Relaxed surfaces of TiTa4B6 (Cmmm)

Miller indices refer to the conventional cell with roughly a = 3.1 Å, b = 22.7 Å, c = 3.3 Å. A slab's termination, or an adsorbate's site, needn't be the most stable one. Unless it was free, the lattice is the bulk crystal's, which may come from another functional.

A (010) slab (6 B, 4 Ta and 1 Ti atoms), relaxed in RPBE with the first 5 atoms held:
11
Lattice="3.1452 0 0 0 3.3057 0 0 0 24.4617" pbc="T T F"
Ta 0 1.653 6.198
B 1.573 0 6.952
B 0 0 7.926
Ta 1.573 1.653 8.721
Ta 0 0 10.594
B 1.573 1.653 11.32
B 0 1.653 12.269
Ti 1.573 0 13.144
B 0 1.653 14.054
B 1.573 1.653 14.975
Ta 0 0 15.684

A (010) slab with H added as an adsorbate (24 B, 1 H, 16 Ta and 4 Ti atoms), relaxed in RPBE with the first 20 atoms held:
45
Lattice="0 6.6113 0 -6.2903 -3.3057 0 0 0 24.4617" pbc="T T F"
Ta -3.145 -1.653 6.198
Ta -3.145 1.653 6.198
Ta 0 1.653 6.198
Ta 0 4.959 6.198
B -4.718 0 6.952
B -1.573 0 6.952
B -4.718 3.306 6.952
B -1.573 3.306 6.952
B -3.145 0 7.926
B 0 0 7.926
B -3.145 3.306 7.926
B 0 3.306 7.926
Ta -4.718 -1.653 8.721
Ta -4.718 1.653 8.721
Ta -1.573 1.653 8.721
Ta -1.573 4.959 8.721
Ta -3.145 0 10.594
Ta 0 0 10.594
Ta -3.145 3.306 10.594
Ta 0 3.306 10.594
B -4.718 -1.653 11.329
B -4.718 1.653 11.329
B -1.573 1.655 11.325
B -1.573 4.957 11.325
B -3.15 -1.656 12.273
B -6.286 -1.65 12.273
B -6.286 1.65 12.272
B -3.15 1.656 12.273
Ti -1.573 0 13.145
Ti -1.572 3.306 13.14
Ti -4.718 0 13.152
Ti -4.718 3.306 13.152
B -3.152 -1.657 14.062
B -6.283 -1.649 14.062
B -6.283 1.649 14.061
B -3.152 1.657 14.061
B -1.573 1.621 14.933
B -1.573 4.99 14.933
B -4.718 -1.653 15.011
B -4.718 1.653 15.011
Ta -3.138 0 15.678
Ta -0.008 0 15.678
Ta -3.044 3.306 15.739
Ta -0.101 3.306 15.739
H -1.573 3.305 17.048

A (010) slab with H added as an adsorbate (24 B, 1 H, 16 Ta and 4 Ti atoms), relaxed in RPBE with the first 24 atoms held:
45
Lattice="0 6.6113 0 -6.2903 -3.3057 0 0 0 24.4617" pbc="T T F"
Ta -3.145 0 6.252
Ta 0 0 6.252
Ta -3.145 3.306 6.252
Ta 0 3.306 6.252
B -4.718 -1.653 6.964
B -4.718 1.653 6.964
B -1.573 1.653 6.964
B -1.573 4.959 6.964
B -3.145 -1.653 7.883
B -3.145 1.653 7.883
B 0 1.653 7.883
B 0 4.959 7.883
Ti -4.718 0 8.8
Ti -1.573 0 8.8
Ti -4.718 3.306 8.8
Ti -1.573 3.306 8.8
B -3.145 -1.653 9.662
B -3.145 1.653 9.662
B 0 1.653 9.662
B 0 4.959 9.662
B -4.718 -1.653 10.618
B -4.718 1.653 10.618
B -1.573 1.653 10.618
B -1.573 4.959 10.618
Ta -6.289 -3.304 11.346
Ta -6.289 -0.001 11.346
Ta -3.146 0.001 11.346
Ta -3.146 3.304 11.346
Ta -4.711 -1.653 13.227
Ta -4.725 1.653 13.227
Ta -1.573 1.653 13.2
Ta -1.573 4.959 13.227
B -6.285 -3.293 14.022
B -6.285 -0.012 14.022
B -3.15 0.012 14.022
B -3.15 3.293 14.022
B -4.718 0 15.014
B -1.573 -0.021 14.958
B -4.718 3.306 15.014
B -1.573 3.327 14.958
Ta -3.153 -1.653 15.725
Ta -6.283 1.653 15.725
Ta -3.044 1.653 15.798
Ta -0.102 1.653 15.798
H -1.573 1.653 17.108

A (010) slab with H added as an adsorbate (24 B, 1 H, 16 Ta and 4 Ti atoms), relaxed in RPBE with the first 24 atoms held:
45
Lattice="0 6.6113 0 -6.2903 -3.3057 0 0 0 24.4617" pbc="T T F"
Ta -3.145 0 6.252
Ta 0 0 6.252
Ta -3.145 3.306 6.252
Ta 0 3.306 6.252
B -4.718 -1.653 6.964
B -4.718 1.653 6.964
B -1.573 1.653 6.964
B -1.573 4.959 6.964
B -3.145 -1.653 7.883
B -3.145 1.653 7.883
B 0 1.653 7.883
B 0 4.959 7.883
Ti -4.718 0 8.8
Ti -1.573 0 8.8
Ti -4.718 3.306 8.8
Ti -1.573 3.306 8.8
B -3.145 -1.653 9.662
B -3.145 1.653 9.662
B 0 1.653 9.662
B 0 4.959 9.662
B -4.718 -1.653 10.618
B -4.718 1.653 10.618
B -1.573 1.653 10.618
B -1.573 4.959 10.618
Ta -3.145 0 11.348
Ta 0 0.001 11.342
Ta -3.145 3.306 11.348
Ta 0 3.305 11.342
Ta -4.723 -1.653 13.215
Ta -4.727 1.653 13.225
Ta -1.568 1.653 13.215
Ta -1.563 4.959 13.225
B -3.145 0 13.99
B 0 0.009 14.022
B -3.145 3.306 13.99
B 0 3.297 14.022
B -4.724 -0.005 14.99
B -1.567 0.005 14.99
B -4.724 3.311 14.99
B -1.567 3.3 14.99
Ta -3.155 -1.653 15.692
Ta -3.135 1.653 15.692
Ta 0 4.959 15.748
Ta 0 1.653 15.853
H 0 1.653 17.695
